Relaxed crystal structures

CaSnSe2 (P4/mmm), relaxed in r2SCAN+rVV10:
{"group": "P4/mmm", "cell": {"a": 4.21, "c": 5.96}, "sites": [["Ca", "1a", 0, 0, 0], ["Sn", "1d", 0.5, 0.5, 0.5], ["Se", "1c", 0.5, 0.5, 0], ["Se", "1b", 0, 0, 0.5]]}

CaSnSe2 (I41/amd), relaxed in r2SCAN+rVV10:
{"group": "I4_1/amd", "origin": 1, "cell": {"a": 5.958, "c": 11.966}, "sites": [["Sn", "4a", 0, 0, 0], ["Ca", "4b", 0, 0, 0.5], ["Se", "8e", 0, 0, 0.253]]}

Ca3Sn2Se5 (I4/mmm), relaxed in r2SCAN+rVV10:
{"group": "I4/mmm", "cell": {"a": 4.203, "c": 29.84}, "sites": [["Ca", "2a", 0, 0, 0], ["Ca", "4e", 0, 0, 0.1996], ["Sn", "4e", 0, 0, 0.4001], ["Se", "2b", 0, 0, 0.5], ["Se", "4e", 0, 0, 0.1], ["Se", "4e", 0, 0, 0.2991]]}

Ca3Sn2Se2S3 (I4/mmm), relaxed in r2SCAN+rVV10:
{"group": "I4/mmm", "cell": {"a": 4.115, "c": 29.134}, "sites": [["Ca", "2a", 0, 0, 0], ["Ca", "4e", 0, 0, 0.202], ["Sn", "4e", 0, 0, 0.4], ["S", "2b", 0, 0, 0.5], ["Se", "4e", 0, 0, 0.1008], ["S", "4e", 0, 0, 0.2987]]}

Ca9Sn7Se16 (Pm-3n), relaxed in r2SCAN+rVV10:
{"group": "Pm-3n", "cell": {"a": 11.923}, "sites": [["Sn", "8e", 0.25, 0.25, 0.25], ["Sn", "6c", 0.25, 0, 0.5], ["Ca", "6d", 0.25, 0.5, 0], ["Ca", "12f", 0.2495, 0, 0], ["Se", "2a", 0, 0, 0], ["Se", "6b", 0, 0.5, 0.5], ["Se", "24k", 0, 0.2471, 0.2502]]}

Sr6Ca3Sn7Se16 (Pm-3n), relaxed in r2SCAN+rVV10:
{"group": "Pm-3n", "cell": {"a": 12.171}, "sites": [["Sn", "8e", 0.25, 0.25, 0.25], ["Sn", "6c", 0.25, 0, 0.5], ["Ca", "6d", 0.25, 0.5, 0], ["Sr", "12f", 0.2524, 0, 0], ["Se", "2a", 0, 0, 0], ["Se", "6b", 0, 0.5, 0.5], ["Se", "24k", 0, 0.2523, 0.2556]]}
